Relaxed structures from a DFT study of SiH3CH3 adsorbed on Cu(111)

They can include metastable forms and reference structures, such as a clean host or a free molecule. Learned potentials proposed many of the starting structures, and made any amorphous part.

A slab (CCu64H6Si), relaxed in rev-vdW-DF2 with the first 32 atoms held:
72
Lattice="10.2041 0 0 -5.102 8.837 0 0 0 22.5" pbc="T T F"
Cu 1.276 0.736 6
Cu 3.826 0.736 6
Cu 6.378 0.736 6
Cu 8.929 0.736 6
Cu 0 2.946 6
Cu 2.551 2.946 6
Cu 5.102 2.946 6
Cu 7.653 2.946 6
Cu -1.276 5.155 6
Cu 1.275 5.155 6
Cu 3.826 5.155 6
Cu 6.378 5.155 6
Cu -2.551 7.364 6
Cu 0 7.364 6
Cu 2.551 7.364 6
Cu 5.102 7.364 6
Cu 0 0 8.083
Cu 2.551 0 8.083
Cu 5.102 0 8.083
Cu 7.653 0 8.083
Cu -1.276 2.209 8.083
Cu 1.275 2.209 8.083
Cu 3.826 2.209 8.083
Cu 6.378 2.209 8.083
Cu -2.551 4.418 8.083
Cu 0 4.418 8.083
Cu 2.551 4.418 8.083
Cu 5.102 4.418 8.083
Cu -3.827 6.628 8.083
Cu -1.276 6.628 8.083
Cu 1.276 6.628 8.083
Cu 3.826 6.628 8.083
Cu 5.068 1.496 10.132
Cu 7.613 1.496 10.131
Cu -1.314 3.699 10.135
Cu 1.24 3.7 10.15
Cu 3.793 3.701 10.138
Cu 6.34 3.699 10.132
Cu -0.035 5.911 10.148
Cu 2.517 5.912 10.15
Cu 1.241 8.125 10.135
Cu -0.025 1.486 10.159
Cu 2.507 1.49 10.157
Cu -2.588 5.923 10.155
Cu 5.065 5.92 10.156
Cu -3.865 8.122 10.212
Cu -1.322 8.117 10.156
Cu 3.802 8.115 10.159
Cu 3.814 0.785 12.174
Cu 6.328 0.766 12.203
Cu 8.842 0.786 12.174
Cu -0.057 2.995 12.202
Cu 2.509 2.993 12.197
Cu 5.054 2.972 12.203
Cu 7.602 2.973 12.203
Cu 6.328 5.14 12.174
Cu -1.31 5.163 12.198
Cu 1.227 5.182 12.214
Cu 3.764 5.166 12.197
Cu -0.025 7.389 12.198
Cu 2.479 7.388 12.201
Cu 1.225 0.815 12.265
Cu -2.555 7.366 12.258
Cu 5.009 7.367 12.263
H 1.242 0.848 13.975
H -2.522 7.346 13.972
H 4.979 7.33 13.965
Si -3.876 8.121 14.238
C -3.886 8.108 16.123
H -3.887 7.072 16.491
H -4.782 8.621 16.499
H -2.993 8.621 16.509

A slab (CCu64H6Si), relaxed in rev-vdW-DF2 with the first 32 atoms held:
72
Lattice="10.2041 0 0 -5.102 8.837 0 0 0 22.5" pbc="T T F"
Cu 1.276 0.736 6
Cu 3.826 0.736 6
Cu 6.378 0.736 6
Cu 8.929 0.736 6
Cu 0 2.946 6
Cu 2.551 2.946 6
Cu 5.102 2.946 6
Cu 7.653 2.946 6
Cu -1.276 5.155 6
Cu 1.275 5.155 6
Cu 3.826 5.155 6
Cu 6.378 5.155 6
Cu -2.551 7.364 6
Cu 0 7.364 6
Cu 2.551 7.364 6
Cu 5.102 7.364 6
Cu 0 0 8.083
Cu 2.551 0 8.083
Cu 5.102 0 8.083
Cu 7.653 0 8.083
Cu -1.276 2.209 8.083
Cu 1.275 2.209 8.083
Cu 3.826 2.209 8.083
Cu 6.378 2.209 8.083
Cu -2.551 4.418 8.083
Cu 0 4.418 8.083
Cu 2.551 4.418 8.083
Cu 5.102 4.418 8.083
Cu -3.827 6.628 8.083
Cu -1.276 6.628 8.083
Cu 1.276 6.628 8.083
Cu 3.826 6.628 8.083
Cu -0.039 1.492 10.137
Cu 2.512 1.492 10.137
Cu 5.072 1.494 10.138
Cu 7.62 1.494 10.137
Cu -1.312 3.699 10.135
Cu 1.237 3.702 10.14
Cu 3.79 3.702 10.149
Cu 6.344 3.702 10.143
Cu 2.515 5.914 10.149
Cu 5.069 5.914 10.148
Cu 3.792 8.124 10.139
Cu -2.588 5.926 10.163
Cu -0.036 5.926 10.162
Cu -3.848 8.114 10.166
Cu -1.312 8.109 10.188
Cu 1.226 8.117 10.164
Cu 1.216 0.791 12.191
Cu 3.777 0.81 12.17
Cu 6.342 0.789 12.189
Cu 8.881 0.767 12.203
Cu -0.048 2.971 12.205
Cu 2.503 2.978 12.21
Cu 5.056 2.978 12.21
Cu 7.605 2.971 12.206
Cu -1.322 5.141 12.179
Cu 1.246 5.16 12.193
Cu 3.78 5.179 12.213
Cu 6.312 5.161 12.193
Cu 2.517 7.393 12.202
Cu 5.04 7.388 12.203
Cu -2.615 7.392 12.297
Cu -0.034 7.395 12.293
H -2.891 7.356 13.907
H 0.255 7.367 13.901
Si -1.318 7.374 14.391
H 3.783 0.968 14.95
H -1.313 6.101 15.174
C 3.783 0.032 15.531
H 2.887 0.022 16.169
H 4.678 0.023 16.17

A slab (CCu64H6Si), relaxed in rev-vdW-DF2 with the first 32 atoms held:
72
Lattice="10.2041 0 0 -5.102 8.837 0 0 0 22.5" pbc="T T F"
Cu 1.276 0.736 6
Cu 3.826 0.736 6
Cu 6.378 0.736 6
Cu 8.929 0.736 6
Cu 0 2.946 6
Cu 2.551 2.946 6
Cu 5.102 2.946 6
Cu 7.653 2.946 6
Cu -1.276 5.155 6
Cu 1.275 5.155 6
Cu 3.826 5.155 6
Cu 6.378 5.155 6
Cu -2.551 7.364 6
Cu 0 7.364 6
Cu 2.551 7.364 6
Cu 5.102 7.364 6
Cu 0 0 8.083
Cu 2.551 0 8.083
Cu 5.102 0 8.083
Cu 7.653 0 8.083
Cu -1.276 2.209 8.083
Cu 1.275 2.209 8.083
Cu 3.826 2.209 8.083
Cu 6.378 2.209 8.083
Cu -2.551 4.418 8.083
Cu 0 4.418 8.083
Cu 2.551 4.418 8.083
Cu 5.102 4.418 8.083
Cu -3.827 6.628 8.083
Cu -1.276 6.628 8.083
Cu 1.276 6.628 8.083
Cu 3.826 6.628 8.083
Cu -0.034 1.489 10.14
Cu 5.065 1.492 10.148
Cu 7.618 1.494 10.149
Cu -1.31 3.706 10.139
Cu 6.342 3.706 10.14
Cu -2.587 5.915 10.138
Cu 5.07 5.915 10.133
Cu -3.861 8.12 10.138
Cu -1.312 8.119 10.139
Cu 1.239 8.118 10.147
Cu 3.793 8.12 10.142
Cu 2.512 1.508 10.163
Cu 1.249 3.709 10.191
Cu 3.778 3.695 10.16
Cu -0.023 5.903 10.165
Cu 2.501 5.906 10.161
Cu 1.213 0.741 12.189
Cu 3.786 0.752 12.201
Cu 6.334 0.766 12.213
Cu 8.878 0.76 12.211
Cu -0.09 2.951 12.18
Cu 5.083 2.97 12.192
Cu 7.6 2.972 12.21
Cu -1.352 5.18 12.191
Cu 3.814 5.202 12.171
Cu 6.331 5.184 12.205
Cu -2.601 7.39 12.202
Cu -0.05 7.407 12.203
Cu 2.514 7.418 12.192
Cu 5.056 7.393 12.205
Cu 2.512 2.963 12.292
Cu 1.224 5.199 12.296
H 2.607 2.683 13.9
H 1.042 5.417 13.904
Si 1.837 4.056 14.386
H 3.941 5.262 14.96
H 0.727 3.419 15.158
C 3.127 4.795 15.537
H 3.561 4.011 16.175
H 2.67 5.565 16.176

A slab (CCu64H6Si), relaxed in rev-vdW-DF2 with the first 32 atoms held:
72
Lattice="10.2041 0 0 -5.102 8.837 0 0 0 22.5" pbc="T T F"
Cu 1.276 0.736 6
Cu 3.826 0.736 6
Cu 6.378 0.736 6
Cu 8.929 0.736 6
Cu 0 2.946 6
Cu 2.551 2.946 6
Cu 5.102 2.946 6
Cu 7.653 2.946 6
Cu -1.276 5.155 6
Cu 1.275 5.155 6
Cu 3.826 5.155 6
Cu 6.378 5.155 6
Cu -2.551 7.364 6
Cu 0 7.364 6
Cu 2.551 7.364 6
Cu 5.102 7.364 6
Cu 0 0 8.083
Cu 2.551 0 8.083
Cu 5.102 0 8.083
Cu 7.653 0 8.083
Cu -1.276 2.209 8.083
Cu 1.275 2.209 8.083
Cu 3.826 2.209 8.083
Cu 6.378 2.209 8.083
Cu -2.551 4.418 8.083
Cu 0 4.418 8.083
Cu 2.551 4.418 8.083
Cu 5.102 4.418 8.083
Cu -3.827 6.628 8.083
Cu -1.276 6.628 8.083
Cu 1.276 6.628 8.083
Cu 3.826 6.628 8.083
Cu -0.039 1.492 10.137
Cu 2.521 1.494 10.138
Cu 5.069 1.494 10.137
Cu 7.614 1.492 10.137
Cu -1.314 3.702 10.14
Cu 1.24 3.702 10.149
Cu 3.794 3.702 10.143
Cu 6.341 3.699 10.135
Cu -0.035 5.914 10.148
Cu 2.519 5.914 10.148
Cu 1.241 8.124 10.139
Cu -2.587 5.925 10.161
Cu 5.066 5.926 10.163
Cu -3.863 8.109 10.188
Cu -1.325 8.117 10.164
Cu 3.806 8.114 10.166
Cu 1.227 0.81 12.17
Cu 3.792 0.789 12.188
Cu 6.331 0.767 12.202
Cu 8.869 0.791 12.19
Cu -0.048 2.978 12.209
Cu 2.505 2.978 12.21
Cu 5.054 2.971 12.206
Cu 7.606 2.971 12.205
Cu 6.331 5.14 12.178
Cu -1.305 5.16 12.193
Cu 1.229 5.179 12.213
Cu 3.761 5.161 12.193
Cu -0.034 7.393 12.202
Cu 2.49 7.388 12.203
Cu -2.585 7.394 12.291
Cu 5.039 7.392 12.297
H -2.291 7.361 13.898
H 4.764 7.356 13.908
Si -3.866 7.375 14.388
H 1.243 0.968 14.949
H 6.343 6.101 15.17
C 1.243 0.032 15.529
H 0.35 0.023 16.171
H 2.141 0.019 16.164

A slab (CCu64H6Si), relaxed in rev-vdW-DF2 with the first 32 atoms held:
72
Lattice="10.2041 0 0 -5.102 8.837 0 0 0 22.5" pbc="T T F"
Cu 1.276 0.736 6
Cu 3.826 0.736 6
Cu 6.378 0.736 6
Cu 8.929 0.736 6
Cu 0 2.946 6
Cu 2.551 2.946 6
Cu 5.102 2.946 6
Cu 7.653 2.946 6
Cu -1.276 5.155 6
Cu 1.275 5.155 6
Cu 3.826 5.155 6
Cu 6.378 5.155 6
Cu -2.551 7.364 6
Cu 0 7.364 6
Cu 2.551 7.364 6
Cu 5.102 7.364 6
Cu 0 0 8.083
Cu 2.551 0 8.083
Cu 5.102 0 8.083
Cu 7.653 0 8.083
Cu -1.276 2.209 8.083
Cu 1.275 2.209 8.083
Cu 3.826 2.209 8.083
Cu 6.378 2.209 8.083
Cu -2.551 4.418 8.083
Cu 0 4.418 8.083
Cu 2.551 4.418 8.083
Cu 5.102 4.418 8.083
Cu -3.827 6.628 8.083
Cu -1.276 6.628 8.083
Cu 1.276 6.628 8.083
Cu 3.826 6.628 8.083
Cu 5.068 1.496 10.132
Cu 7.613 1.496 10.131
Cu -1.314 3.7 10.135
Cu 1.24 3.701 10.15
Cu 3.793 3.701 10.138
Cu 6.34 3.7 10.132
Cu -0.035 5.912 10.148
Cu 2.517 5.913 10.15
Cu 1.241 8.126 10.135
Cu -0.025 1.487 10.159
Cu 2.507 1.49 10.156
Cu -2.588 5.923 10.156
Cu 5.065 5.921 10.156
Cu -3.865 8.123 10.212
Cu -1.322 8.117 10.156
Cu 3.802 8.116 10.159
Cu 3.813 0.786 12.174
Cu 6.328 0.767 12.203
Cu 8.841 0.787 12.174
Cu -0.057 2.996 12.201
Cu 2.509 2.994 12.197
Cu 5.054 2.973 12.203
Cu 7.601 2.974 12.203
Cu 6.328 5.142 12.174
Cu -1.311 5.164 12.198
Cu 1.227 5.183 12.214
Cu 3.764 5.167 12.197
Cu -0.026 7.39 12.198
Cu 2.479 7.389 12.201
Cu 1.225 0.816 12.263
Cu -2.556 7.367 12.259
Cu 5.008 7.368 12.263
H 1.242 0.857 13.968
H 4.979 7.333 13.967
H -2.528 7.352 13.978
Si -3.879 8.13 14.239
C -3.895 8.136 16.124
H -3.899 7.105 16.504
H -4.793 8.654 16.49
H -3.004 8.654 16.507
